Relaxed structures from a DFT study of Co on Al's site in ScAl7N8 (Cm)

They can include metastable forms and reference structures, such as a clean host or a free molecule. Learned potentials proposed many of the starting structures, and made any amorphous part.

A periodic cell (Al27CoN32Sc4, charge -4, atomic moments summing to 1.7 μB), relaxed in r2SCAN:
64
Lattice="-5.0116 6.3218 5.4805 5.0116 6.3218 -5.4805 -5.0257 6.3218 -5.484" pbc="T T T"
Al 0.022 11.06 -8.223
N -0.61 9.428 -7.528
Al -2.475 9.505 -7.384
Al -2.403 12.648 -7.298
Al -2.509 15.775 -7.335
N -0.579 12.406 -7.131
Sc -0.233 9.547 -5.518
N 1.865 9.53 -5.516
N -2.772 9.631 -5.537
N -2.963 12.681 -5.45
Al -4.903 9.289 -5.363
Al -4.983 15.84 -5.437
N -3.039 15.788 -5.447
Sc -4.96 6.551 -5.344
Al -2.6 7.924 -4.56
N -0.583 7.811 -4.523
Al 2.26 7.915 -4.536
N -5.614 10.931 -4.547
Al -2.417 11.151 -4.507
Al -2.445 14.218 -4.514
N -5.587 14.301 -4.538
N -5.605 17.326 -4.506
N -0.56 11.208 -4.368
Co -4.664 8.127 -3.192
N 1.932 4.766 -2.755
Al -4.981 10.965 -2.788
Al -4.968 14.205 -2.774
N -3.074 4.726 -2.741
Al 0.031 4.733 -2.744
N -2.789 7.936 -2.657
Al -0.084 7.881 -2.723
N 1.821 7.871 -2.662
N -3.064 11.071 -2.712
N -3.066 14.234 -2.714
Al 0.048 11.114 -2.648
N -0.627 6.273 -1.94
N -5.689 9.534 -1.909
N -5.536 12.623 -1.902
N -0.634 12.645 -1.853
Al -2.464 3.174 -1.791
N -0.556 3.199 -1.816
Al -2.521 6.317 -1.838
Al -2.401 9.512 -1.807
N -0.497 9.515 -1.783
Al -7.44 12.626 -1.845
Al -2.504 12.651 -1.796
Sc -5.005 9.425 -0.056
N -3.015 6.316 0.034
Sc 0.003 6.275 -0.022
N -2.92 9.494 0.01
N -7.812 12.581 -0.033
Al -5.1 12.613 -0.012
N -3.169 12.607 -0.01
Al -4.974 6.308 0.068
Al -2.479 4.678 0.928
Al -2.442 7.914 0.926
Al -7.453 11.053 0.934
Al -2.458 11.091 0.924
N -0.998 1.705 0.958
N -5.581 11.095 0.98
N -5.582 7.804 1.055
N -3.049 7.888 2.732
N -3.071 4.746 2.75
Al -4.969 7.893 2.87

A periodic cell (Al27CoN32Sc4, charge -3, atomic moments summing to 1.2 μB), relaxed in r2SCAN:
64
Lattice="-5.0116 6.3218 5.4805 5.0116 6.3218 -5.4805 -5.0257 6.3218 -5.484" pbc="T T T"
Al 0.021 11.049 -8.201
N -0.625 9.423 -7.489
Al -2.493 9.495 -7.373
Al -2.406 12.639 -7.299
Al -2.506 15.778 -7.337
N -0.585 12.409 -7.146
N -2.93 9.549 -5.527
Sc -0.15 9.533 -5.507
N 1.918 9.531 -5.503
N -2.976 12.66 -5.454
N -3.042 15.795 -5.45
Al -4.986 15.826 -5.436
Sc -4.966 6.423 -5.315
Al -4.938 9.46 -5.345
Al 2.371 7.92 -4.551
N -0.584 7.815 -4.523
Al -2.542 7.906 -4.501
N -5.641 11.007 -4.522
Al -2.455 11.11 -4.514
Al -2.465 14.209 -4.524
N -5.605 14.317 -4.51
N -5.622 17.299 -4.486
N -0.592 11.177 -4.386
Co -4.675 8.131 -3.221
Al -4.968 10.969 -2.776
Al -4.972 14.204 -2.753
N -3.067 4.715 -2.736
Al 0.032 4.736 -2.743
N 1.927 4.757 -2.746
Al -0.05 7.88 -2.73
N 1.868 7.872 -2.7
N -3.052 11.08 -2.703
Al 0.039 11.106 -2.659
N -3.061 14.238 -2.71
N -2.805 7.932 -2.645
N -0.624 6.279 -1.942
N -5.686 9.519 -1.93
N -5.533 12.62 -1.876
Al -2.441 3.169 -1.793
N -0.515 3.173 -1.8
Al -2.528 6.316 -1.833
Al -2.407 9.509 -1.806
N -0.492 9.507 -1.781
Al -7.439 12.624 -1.846
Al -2.483 12.658 -1.797
N -0.599 12.662 -1.849
Sc -5.027 9.432 -0.07
N -3.04 6.325 0.035
Sc -0.009 6.32 -0.022
N -2.94 9.492 0.01
N -7.867 12.625 -0.032
Al -5.056 12.623 -0.003
N -3.126 12.618 0.002
Al -4.999 6.298 0.051
N -0.868 1.721 0.802
Al -2.493 4.716 0.939
Al -2.462 7.918 0.936
Al -7.459 11.069 0.934
Al -2.477 11.072 0.935
N -5.604 7.798 1.024
N -5.589 11.111 0.976
N -3.075 7.883 2.749
N -3.079 4.749 2.755
Al -4.991 7.888 2.791

A periodic cell (Al27CoN32Sc4, charge -3, atomic moments summing to 2.4 μB), relaxed in r2SCAN:
64
Lattice="-5.0116 6.3218 5.4805 5.0116 6.3218 -5.4805 -5.0257 6.3218 -5.484" pbc="T T T"
Al 0.029 11.002 -8.219
N -0.621 9.411 -7.468
Al -2.499 9.475 -7.348
Al -2.42 12.632 -7.318
N -0.57 12.436 -7.242
N -2.949 6.32 -5.468
N 1.963 6.317 -5.463
Al -4.994 9.465 -5.456
N -3.015 9.489 -5.478
Sc -0.05 9.49 -5.516
N 2.012 9.487 -5.492
N -2.917 12.649 -5.507
Al -5.007 15.823 -5.467
N -3.059 15.798 -5.459
Al 0.012 6.306 -5.446
Sc -5.029 6.354 -5.438
Sc -5.002 12.651 -5.38
N -5.645 8.005 -4.573
N -5.667 10.926 -4.551
N -0.562 7.814 -4.499
Al -2.458 7.886 -4.513
Al 2.554 7.929 -4.537
Al -2.458 11.101 -4.533
N -0.581 11.157 -4.477
Al -2.465 14.194 -4.535
N -5.67 14.382 -4.529
N -5.614 17.296 -4.494
Al -4.97 11.18 -2.815
Al -4.96 14.144 -2.811
N -3.063 4.718 -2.73
N 1.934 4.74 -2.74
Al 0.032 4.756 -2.739
N -2.901 7.908 -2.724
Al 0.003 7.872 -2.715
N 1.927 7.891 -2.727
N -3.04 11.048 -2.715
Al 0.008 11.095 -2.726
N -3.041 14.254 -2.709
Co -5.013 7.961 -2.497
N -0.592 6.295 -1.92
Al -7.541 9.515 -1.86
N -5.734 9.741 -1.945
N -0.624 12.65 -1.913
Al -2.429 3.168 -1.815
N -0.517 3.168 -1.831
Al -2.491 6.336 -1.843
Al -2.445 9.458 -1.832
N -0.504 9.502 -1.818
Al -7.472 12.647 -1.815
Al -2.502 12.647 -1.834
N -5.588 12.688 -1.767
Sc -5.026 9.416 -0.12
Al -4.996 6.339 -0.014
N -3.032 6.32 0.021
N -2.946 9.504 -0.009
Al -2.491 4.722 0.936
Al -2.492 7.932 0.924
Al -2.47 11.046 0.937
Al -7.456 11.065 0.939
N -5.61 7.792 1.012
N -5.585 11.124 0.979
N -3.118 4.789 2.745
Al -5.001 7.887 2.753
N -3.094 7.888 2.753

A periodic cell (Al27CoN32Sc4, charge -1, atomic moments summing to 2.7 μB), relaxed in r2SCAN:
64
Lattice="-5.0116 6.3218 5.4805 5.0116 6.3218 -5.4805 -5.0257 6.3218 -5.484" pbc="T T T"
Al 0.017 11.031 -8.205
N -0.642 9.458 -7.427
Al -2.522 9.484 -7.329
Al -2.436 12.637 -7.303
Al -2.531 15.814 -7.325
N -0.557 12.525 -7.236
Sc -5.03 6.341 -5.457
N -2.945 6.329 -5.484
Al 0.026 6.319 -5.465
N 1.972 6.318 -5.467
Al -4.994 9.494 -5.468
N -3.035 9.488 -5.471
Sc -0.026 9.497 -5.489
N 2.041 9.501 -5.488
N -2.969 12.645 -5.473
N -3.05 15.805 -5.456
Al -4.995 15.813 -5.449
N -5.646 8.021 -4.582
N -0.564 7.812 -4.509
Al -2.454 7.893 -4.533
Al 2.54 7.927 -4.54
N -5.608 10.985 -4.506
Al -2.475 11.081 -4.532
N -0.599 11.15 -4.462
Al -2.473 14.209 -4.539
N -5.611 14.32 -4.497
N -5.614 17.291 -4.485
N -3.08 4.727 -2.732
N 1.932 4.75 -2.731
Al 0.03 4.757 -2.748
Co -4.968 7.905 -2.715
N -2.943 7.919 -2.727
Al 0.019 7.883 -2.735
N 1.932 7.887 -2.72
Al -4.996 11.056 -2.741
N -3.083 11.053 -2.721
Al 0.026 11.089 -2.716
Al -4.988 14.238 -2.74
N -3.079 14.239 -2.724
N -0.616 6.309 -1.944
N -5.697 9.577 -1.913
N -0.628 12.65 -1.924
Al -2.443 3.167 -1.826
N -0.529 3.169 -1.841
Al -2.508 6.327 -1.849
Al -2.425 9.479 -1.831
N -0.503 9.491 -1.811
Al -7.461 12.647 -1.828
Al -2.509 12.645 -1.835
N -5.545 12.66 -1.833
Al -4.993 6.303 0.034
N -3.032 6.326 0.017
Sc -0.008 6.329 -0.011
Sc -5.026 9.47 -0.033
N -2.943 9.484 -0.007
Al -2.466 4.733 0.943
Al -2.467 7.92 0.939
Al -2.468 11.048 0.942
Al -7.477 11.08 0.937
N -5.607 7.799 0.99
N -5.596 11.151 0.975
Al -4.991 7.885 2.747
N -3.086 4.77 2.751
N -3.081 7.89 2.753

A periodic cell (Al27CoN32Sc4, charge +1, atomic moments summing to 0.9 μB), relaxed in r2SCAN:
64
Lattice="-5.0116 6.3218 5.4805 5.0116 6.3218 -5.4805 -5.0257 6.3218 -5.484" pbc="T T T"
Sc -0.032 12.658 -10.944
Al 0.039 11.01 -8.233
N -0.637 9.476 -7.421
Al -2.556 15.796 -7.351
Al -2.519 9.485 -7.334
Al -2.454 12.641 -7.313
N -0.497 12.618 -7.296
Al 0.031 6.322 -5.459
N 2 6.338 -5.46
Al -4.968 9.546 -5.473
N -3.034 9.495 -5.471
Sc -0.017 9.488 -5.485
N 2.065 9.486 -5.479
N -2.944 12.65 -5.494
Al -4.99 15.807 -5.467
N -3.018 15.806 -5.49
Al -2.486 7.89 -4.575
N -0.609 7.807 -4.498
Al 2.514 7.934 -4.524
N -5.597 8.071 -4.451
N -5.603 11.012 -4.521
Al -2.46 11.09 -4.545
N -0.584 11.161 -4.488
Al -2.465 14.212 -4.54
N -5.605 14.327 -4.501
N -5.607 17.293 -4.506
Al -4.968 11.088 -2.784
N -3.078 4.708 -2.738
Al 0.018 4.759 -2.745
N 1.936 4.762 -2.726
Co -5.026 7.907 -2.733
N -3.135 7.908 -2.729
Al 0.013 7.878 -2.744
N 1.923 7.879 -2.725
N -3.074 11.061 -2.732
Al 0.027 11.085 -2.729
Al -4.987 14.239 -2.742
N -3.078 14.235 -2.732
N -0.668 6.326 -1.964
N -5.64 9.476 -2.036
N -0.615 12.648 -1.92
Al -2.438 3.152 -1.827
N -0.52 3.16 -1.818
Al -2.547 6.291 -1.835
Al -2.45 9.511 -1.817
N -0.536 9.474 -1.833
Al -7.466 12.641 -1.833
N -5.543 12.635 -1.824
Al -2.501 12.654 -1.842
N -3.033 6.327 0.017
Sc -0.001 6.353 -0.035
Sc -5.036 9.469 -0.032
N -2.968 9.487 -0.005
N -7.986 12.641 -0.009
Al -4.966 6.322 0.053
Al -2.461 4.74 0.936
Al -2.464 7.922 0.943
Al -2.471 11.048 0.942
Al -7.478 11.078 0.932
N -5.592 7.818 0.991
N -5.59 11.143 0.966
N -3.072 4.75 2.75
Al -4.972 7.888 2.751
N -3.067 7.889 2.755

A periodic cell (Al27CoN32Sc4, charge +1, atomic moments summing to 2.7 μB), relaxed in r2SCAN:
64
Lattice="-5.0116 6.3218 5.4805 5.0116 6.3218 -5.4805 -5.0257 6.3218 -5.484" pbc="T T T"
Al 0.039 11.024 -8.224
N -0.629 9.48 -7.419
Al -2.509 9.486 -7.331
Al -2.457 12.647 -7.299
N -0.507 12.63 -7.269
Al -2.586 15.807 -7.331
Sc -5.035 6.339 -5.454
Al 0.039 6.319 -5.457
N 2.006 6.337 -5.454
Al -4.954 9.546 -5.481
N -3.024 9.487 -5.471
Sc -0.015 9.492 -5.481
N 2.067 9.484 -5.476
N -2.954 12.646 -5.481
Al -4.992 15.806 -5.453
N -3.031 15.804 -5.47
Al -2.459 7.878 -4.577
N -0.585 7.805 -4.502
Al 2.506 7.936 -4.511
N -5.594 8.086 -4.458
N -5.607 10.993 -4.506
Al -2.465 11.082 -4.536
N -0.59 11.16 -4.477
Al -2.474 14.208 -4.53
N -5.612 14.326 -4.492
N -5.607 17.297 -4.498
N -3.078 7.877 -2.761
Al -4.979 11.072 -2.766
N -3.075 4.71 -2.732
Al 0.03 4.754 -2.747
N 1.947 4.762 -2.722
Co -5 7.917 -2.732
Al 0.011 7.874 -2.739
N 1.92 7.882 -2.713
N -3.082 11.049 -2.721
Al 0.018 11.086 -2.72
Al -4.985 14.238 -2.735
N -3.078 14.232 -2.722
N -5.701 9.479 -2.012
N -0.641 6.313 -1.95
N -0.617 12.651 -1.91
Al -2.436 3.15 -1.822
N -0.516 3.162 -1.818
Al -2.518 6.283 -1.835
Al -2.446 9.492 -1.822
N -0.533 9.473 -1.823
Al -7.465 12.642 -1.832
N -5.542 12.633 -1.82
Al -2.503 12.648 -1.836
N -3.03 6.323 0.017
Sc -0.007 6.344 -0.014
Sc -5.048 9.46 -0.033
N -2.972 9.483 -0.009
N -7.98 12.637 -0.011
Al -4.971 6.321 0.066
Al -2.466 4.732 0.946
Al -2.468 7.921 0.945
Al -2.469 11.047 0.942
Al -7.478 11.077 0.938
N -5.598 7.816 1.001
N -5.587 11.139 0.967
N -3.086 4.759 2.753
Al -4.971 7.889 2.755
N -3.067 7.891 2.758

A periodic cell (Al27CoN32Sc4, charge +1, atomic moments summing to 4.4 μB), relaxed in r2SCAN:
64
Lattice="-5.0116 6.3218 5.4805 5.0116 6.3218 -5.4805 -5.0257 6.3218 -5.484" pbc="T T T"
Al 0.03 11.02 -8.233
N -0.637 9.482 -7.419
Al -2.519 9.481 -7.331
Al -2.474 12.643 -7.31
N -0.539 12.622 -7.295
Al -2.565 15.801 -7.328
N -2.967 6.321 -5.481
Al 0.031 6.319 -5.456
N 1.992 6.325 -5.462
Sc 5.001 6.323 -5.474
Al -4.973 9.518 -5.473
N -3.036 9.487 -5.467
Sc -0.012 9.487 -5.483
N 2.066 9.481 -5.478
N -2.957 12.647 -5.486
Al -4.989 15.803 -5.458
N -3.029 15.804 -5.471
Al -2.463 7.888 -4.57
N -0.591 7.807 -4.496
Al 2.503 7.918 -4.529
N -5.617 8.029 -4.479
N -5.608 10.973 -4.495
Al -2.467 11.084 -4.539
N -0.588 11.158 -4.489
Al -2.471 14.21 -4.535
N -5.605 14.32 -4.495
N -5.608 17.292 -4.503
Al -4.972 11.079 -2.755
N -3.082 4.724 -2.728
Al 0.026 4.756 -2.737
N 1.936 4.756 -2.723
Co -4.983 7.915 -2.732
N -3.062 7.925 -2.727
Al 0.016 7.885 -2.735
N 1.925 7.886 -2.722
N -3.076 11.054 -2.723
Al 0.031 11.087 -2.731
Al -4.988 14.241 -2.734
N -3.081 14.24 -2.726
N -5.658 9.488 -1.977
N -0.638 6.322 -1.946
N -0.621 12.645 -1.928
Al -2.438 3.156 -1.825
N -0.521 3.159 -1.819
Al -2.513 6.295 -1.828
Al -2.427 9.514 -1.807
N -0.521 9.486 -1.825
Al -7.463 12.644 -1.828
N -5.543 12.64 -1.821
Al -2.505 12.654 -1.841
N -3.034 6.323 0.016
Sc -0.008 6.33 -0.006
Sc -5.03 9.477 -0.007
N -2.96 9.484 0.001
Al -4.977 6.325 0.053
Al -2.467 4.728 0.945
Al -2.463 7.919 0.947
Al -2.468 11.048 0.947
Al -7.479 11.078 0.94
N -5.598 7.816 0.991
N -5.594 11.15 0.981
N -3.071 4.754 2.756
Al -4.977 7.885 2.751
N -3.071 7.887 2.756

A periodic cell (Al27CoN32Sc4, charge +3, atomic moments summing to 0.9 μB), relaxed in r2SCAN:
64
Lattice="-5.0116 6.3218 5.4805 5.0116 6.3218 -5.4805 -5.0257 6.3218 -5.484" pbc="T T T"
Al 0.054 11.005 -8.28
N -0.628 9.51 -7.426
N -0.489 12.73 -7.353
Al -2.51 9.494 -7.34
Al -2.509 12.663 -7.325
Al -2.612 15.795 -7.341
Al 0.038 6.322 -5.452
N 2.013 6.339 -5.463
Sc 4.985 6.333 -5.476
N -3.021 9.497 -5.472
Sc -0.007 9.491 -5.491
N 2.087 9.473 -5.472
Al -4.931 9.556 -5.489
N -2.93 12.656 -5.501
Al -4.979 15.805 -5.474
N -3.003 15.811 -5.487
Al -2.47 7.885 -4.616
N -0.609 7.81 -4.497
Al 2.46 7.918 -4.514
N -5.604 10.966 -4.486
Al -2.441 11.093 -4.549
N -0.565 11.178 -4.512
Al -2.465 14.222 -4.532
N -5.591 14.325 -4.503
N -5.604 17.295 -4.529
N -5.592 8.072 -4.371
Al -4.93 11.119 -2.773
N -3.077 4.722 -2.736
Al 0.026 4.763 -2.745
N 1.947 4.774 -2.725
Co -4.989 7.93 -2.737
N -3.17 7.928 -2.74
Al -0.001 7.89 -2.743
N 1.903 7.891 -2.725
N -3.058 11.068 -2.734
Al 0.032 11.093 -2.737
N -3.074 14.246 -2.73
Al -4.977 14.25 -2.74
N -5.627 9.418 -2.067
N -0.658 6.334 -1.95
N -0.605 12.653 -1.927
Al -2.43 3.151 -1.824
N -0.509 3.164 -1.804
Al -2.52 6.264 -1.813
Al -2.432 9.549 -1.791
N -0.536 9.483 -1.84
Al -7.463 12.648 -1.834
N -5.537 12.633 -1.815
Al -2.491 12.669 -1.846
N -3.02 6.33 0.018
Sc -0.003 6.341 -0.013
Sc -5.042 9.478 -0.013
N -2.976 9.491 -0.002
N -8 12.644 -0.014
Al -4.943 6.358 0.087
Al -2.47 4.726 0.948
Al -2.451 7.934 0.948
Al -7.477 11.09 0.928
Al -2.471 11.051 0.939
N -5.587 7.838 1.003
N -5.588 11.146 0.972
N -3.061 4.75 2.755
Al -4.952 7.897 2.757
N -3.052 7.897 2.755

A periodic cell (Al27CoN32Sc4, charge +3, atomic moments summing to 2.6 μB), relaxed in r2SCAN:
64
Lattice="-5.0116 6.3218 5.4805 5.0116 6.3218 -5.4805 -5.0257 6.3218 -5.484" pbc="T T T"
Al 0.055 10.994 -8.258
N -0.631 9.493 -7.42
Al -2.513 9.487 -7.34
Al -2.493 12.656 -7.324
N -0.478 12.68 -7.325
Al -2.605 15.805 -7.349
Al 0.037 6.324 -5.456
N 2.023 6.347 -5.457
Sc 4.981 6.338 -5.462
N -3.027 9.498 -5.468
Sc -0.013 9.495 -5.487
N 2.081 9.486 -5.479
Al -4.947 9.576 -5.496
N -2.926 12.657 -5.503
Al -4.982 15.806 -5.468
N -2.995 15.81 -5.494
Al -2.471 7.888 -4.617
N -0.608 7.812 -4.496
Al 2.465 7.937 -4.521
N -5.603 11 -4.508
Al -2.448 11.094 -4.547
N -0.574 11.172 -4.494
Al -2.461 14.218 -4.532
N -5.595 14.33 -4.499
N -5.603 17.294 -4.516
N -5.579 8.107 -4.395
Al -4.948 11.127 -2.79
N -3.074 4.714 -2.736
Al 0.026 4.762 -2.749
N 1.95 4.77 -2.724
Co -4.995 7.912 -2.732
N -3.154 7.901 -2.724
Al 0.007 7.886 -2.742
N 1.918 7.892 -2.726
N -3.067 11.064 -2.733
Al 0.032 11.094 -2.729
Al -4.982 14.247 -2.739
N -3.078 14.239 -2.733
N -5.615 9.448 -2.083
N -0.657 6.331 -1.958
N -0.606 12.652 -1.919
Al -2.432 3.146 -1.832
N -0.512 3.164 -1.814
Al -2.521 6.258 -1.811
N -0.533 9.48 -1.836
Al -2.433 9.55 -1.79
N -5.539 12.635 -1.815
Al -7.467 12.653 -1.829
Al -2.492 12.667 -1.845
N -3.025 6.329 0.018
Sc 0.003 6.359 -0.026
Sc -5.049 9.472 -0.024
N -2.98 9.489 -0.004
N -8.002 12.643 -0.006
Al -4.946 6.339 0.084
Al -2.464 4.739 0.945
Al -2.457 7.93 0.946
Al -2.472 11.048 0.941
Al -7.473 11.088 0.932
N -5.585 7.83 0.999
N -5.582 11.147 0.967
N -3.061 4.757 2.753
Al -4.958 7.894 2.757
N -3.057 7.895 2.754

A periodic cell (Al55CoN64Sc8, atomic moments summing to 3.6 μB), relaxed in r2SCAN:
128
Lattice="-10.0372 -6.3218 -0.0035 10.0372 -6.3218 0.0035 0.0141 -6.3218 10.9645" pbc="T T T"
Sc -5.034 -9.454 0.004
N -2.961 -9.481 -0.001
Al 0.032 -9.484 0.028
N 1.983 -9.486 0.016
Co -4.99 -6.323 0.007
N -2.957 -6.322 0.008
N 2.059 -6.322 0.001
Al 5.05 -6.322 0.029
N 7.006 -6.322 0.018
Sc -5.034 -3.191 0.003
N -2.961 -3.163 -0.001
Al 0.032 -3.16 0.029
N 1.983 -3.158 0.017
Al -2.474 -11.046 0.944
Al -7.513 -7.884 0.948
Al -2.459 -7.92 0.945
Al 2.551 -7.888 0.943
Al 7.564 -7.919 0.947
Al 2.551 -4.755 0.944
Al -2.459 -4.723 0.944
Al 2.525 -11.082 0.951
N -0.588 -10.969 0.99
N -0.575 -8.002 0.993
N -5.636 -7.807 1.034
N 4.438 -7.818 0.982
N -5.635 -4.838 1.034
N 4.438 -4.826 0.982
N -0.575 -4.642 0.993
N -0.588 -1.674 0.989
Al -4.988 -11.079 2.743
Al 0.037 -7.922 2.749
Al 5.049 -7.886 2.746
Al 0.037 -4.721 2.749
N -3.08 -11.077 2.756
N 1.929 -11.051 2.764
Al 0.023 -11.045 2.752
N -8.109 -7.915 2.761
Al -4.977 -7.881 2.77
N -3.074 -7.887 2.757
N 1.945 -7.919 2.757
N 6.957 -7.889 2.759
Al -4.977 -4.762 2.77
N -3.074 -4.757 2.757
N 1.945 -4.725 2.758
Al 0.023 -1.598 2.751
N -0.627 -9.482 3.547
N 4.394 -6.322 3.541
N -0.627 -3.162 3.546
Al 2.503 -12.644 3.646
Al -2.509 -9.483 3.641
Al 7.529 -9.483 3.645
N -5.647 -6.322 3.557
Al 2.511 -6.322 3.641
Al -2.442 -12.644 3.658
N -0.526 -12.643 3.664
Al -7.455 -9.48 3.656
N -5.537 -9.483 3.665
Al 2.583 -9.485 3.659
N 4.501 -9.483 3.668
Al -2.429 -6.322 3.658
N -0.513 -6.322 3.662
N -2.951 -12.644 5.481
Al 0.036 -12.644 5.512
N 1.99 -12.644 5.502
Sc 5.019 -12.644 5.494
N -7.966 -9.481 5.479
Al -4.978 -9.479 5.509
N -3.026 -9.481 5.497
Sc 0 -9.482 5.479
N 2.071 -9.484 5.482
Al 5.059 -9.486 5.512
N 7.011 -9.484 5.5
Sc 10.037 -9.483 5.483
N -2.946 -6.322 5.481
Al 0.042 -6.322 5.511
N 1.996 -6.322 5.499
Sc 5.014 -6.322 5.481
Al -2.46 -14.21 6.424
Al 2.558 -14.239 6.43
Al -2.46 -11.077 6.424
Al 7.578 -11.078 6.431
Al -7.478 -11.047 6.424
Al 2.558 -11.048 6.43
Al -2.459 -7.888 6.427
Al 2.559 -7.919 6.428
N -0.577 -14.132 6.469
N -0.577 -11.155 6.469
N -5.596 -10.963 6.46
N 4.441 -10.969 6.477
N -5.596 -7.996 6.473
N 4.442 -8.002 6.464
N -0.577 -7.808 6.47
N -0.576 -4.835 6.47
N -3.068 -14.242 8.234
Al 0.041 -14.207 8.228
N 1.949 -14.212 8.24
Al -10.001 -11.081 8.226
N -8.093 -11.075 8.234
Al 0.041 -11.08 8.228
N 1.948 -11.076 8.24
Al -4.976 -11.036 8.217
N -3.068 -11.046 8.234
Al 5.055 -11.044 8.238
N 6.964 -11.049 8.241
Al -4.982 -7.921 8.234
N -3.073 -7.917 8.238
Al 0.036 -7.885 8.229
N 1.944 -7.891 8.238
Al 5.061 -7.93 8.22
N -0.61 -12.644 9.017
N -5.637 -9.484 9.03
N 4.4 -9.482 9.034
N -0.622 -6.322 9.023
Al -2.431 -15.805 9.14
N -0.514 -15.804 9.146
Al 2.516 -15.806 9.124
Al -7.451 -12.644 9.131
N -5.539 -12.644 9.07
Al -2.493 -12.644 9.11
Al 2.587 -12.644 9.143
N 4.505 -12.644 9.147
Al 7.532 -12.644 9.125
Al -2.432 -9.482 9.14
N -0.514 -9.483 9.146
Al 2.516 -9.482 9.125
N -7.97 -12.644 10.955
Sc -0.009 -12.644 10.961
Sc 10.029 -12.644 10.963

A periodic cell (Al55CoN64Sc8, charge +2), relaxed in r2SCAN:
128
Lattice="-10.0372 -6.3218 -0.0035 10.0372 -6.3218 0.0035 0.0141 -6.3218 10.9645" pbc="T T T"
Sc -5.032 -9.467 -0.002
N -2.97 -9.482 -0.001
Al 0.027 -9.473 0.029
N 2.003 -9.485 0.026
Co -5.032 -6.323 0.027
N -3.153 -6.321 0.016
N 2.1 -6.322 0
Al 5.068 -6.322 0.028
N 7.026 -6.321 0.018
Sc -5.032 -3.177 -0.003
N -2.97 -3.16 -0.001
Al 0.026 -3.169 0.029
N 2.002 -3.158 0.027
Al 2.465 -11.096 0.943
Al -7.573 -7.87 0.94
Al -2.471 -11.046 0.952
N -0.583 -10.952 0.995
N -0.607 -7.974 0.98
Al -2.478 -7.948 0.965
Al 2.573 -7.883 0.953
Al 7.566 -7.917 0.956
N 4.459 -7.824 0.985
N -5.608 -7.7 0.979
N -5.607 -4.945 0.979
Al 2.572 -4.761 0.954
N 4.458 -4.82 0.985
Al -2.479 -4.694 0.966
N -0.607 -4.669 0.979
N -0.582 -1.69 0.994
Al -4.971 -11.088 2.747
Al 0.034 -7.916 2.749
Al 0.034 -4.728 2.749
N -3.069 -11.077 2.76
N 1.945 -11.052 2.756
Al 0.024 -11.041 2.757
N -8.093 -7.914 2.753
Al -4.954 -7.869 2.804
N -3.074 -7.887 2.761
N 1.944 -7.917 2.751
Al 5.067 -7.878 2.751
N 6.969 -7.889 2.764
Al -4.954 -4.773 2.804
N -3.074 -4.757 2.761
N 1.944 -4.726 2.751
Al 0.024 -1.602 2.757
N -0.621 -9.476 3.546
N -5.647 -6.321 3.549
N 4.395 -6.322 3.542
N -0.621 -3.168 3.545
N -5.537 -9.477 3.642
N 4.5 -9.488 3.645
Al 2.509 -6.322 3.64
Al -2.434 -12.643 3.663
N -0.514 -12.643 3.666
Al 2.5 -12.643 3.654
Al -7.46 -9.485 3.657
Al -2.5 -9.49 3.651
Al 2.578 -9.48 3.66
Al 7.537 -9.475 3.654
Al -2.418 -6.322 3.671
N -0.512 -6.322 3.662
Sc 0.007 -15.802 5.482
N -2.947 -12.643 5.484
Al 0.042 -12.644 5.517
N 1.996 -12.643 5.503
Sc 5.015 -12.644 5.501
N -7.956 -9.481 5.481
Al -4.974 -9.483 5.512
N -3.026 -9.482 5.499
Sc 0.008 -9.485 5.482
N 2.082 -9.484 5.484
Al 5.063 -9.482 5.515
N 7.011 -9.482 5.502
N -2.949 -6.322 5.482
Al 0.05 -6.322 5.511
N 2.004 -6.322 5.5
Sc 5.021 -6.322 5.48
Al -2.455 -14.21 6.42
Al 2.562 -14.236 6.434
Al -2.454 -11.076 6.42
Al 2.562 -11.05 6.434
Al 7.588 -11.077 6.429
Al -7.481 -11.049 6.425
Al -2.45 -7.887 6.426
Al 2.557 -7.916 6.428
N -0.574 -14.128 6.48
N -0.574 -11.158 6.48
N -5.594 -10.976 6.485
N 4.448 -10.963 6.478
N -5.589 -8.002 6.475
N 4.444 -7.989 6.489
N -0.566 -7.81 6.468
N -0.566 -4.832 6.468
N -3.073 -14.245 8.238
Al 0.032 -14.205 8.239
N 1.942 -14.205 8.247
Al -10.001 -11.077 8.224
N -8.082 -11.074 8.242
Al 0.032 -11.081 8.238
N 1.942 -11.082 8.247
Al 5.069 -11.053 8.234
Al -4.959 -10.994 8.226
N -3.073 -11.041 8.238
N 6.973 -11.048 8.24
Al 5.078 -7.97 8.229
Al -4.969 -7.911 8.23
N -3.065 -7.917 8.236
Al 0.036 -7.887 8.228
N 1.956 -7.891 8.246
N -5.632 -9.468 9.042
N 4.405 -9.496 9.046
N -0.612 -6.321 9.017
Al -2.424 -15.813 9.139
Al 2.515 -15.794 9.124
Al -7.51 -12.643 9.144
Al -2.525 -12.643 9.081
N -0.65 -12.643 9.055
Al 2.61 -12.643 9.136
N 4.524 -12.643 9.149
Al 7.541 -12.643 9.117
Al -2.424 -9.473 9.139
Al 2.515 -9.493 9.124
N -0.509 -15.804 9.154
N -5.523 -12.643 9.2
N -0.509 -9.482 9.153
N -8.008 -12.644 10.954
Sc 0.058 -12.644 10.963
Sc 9.98 -12.643 10.966
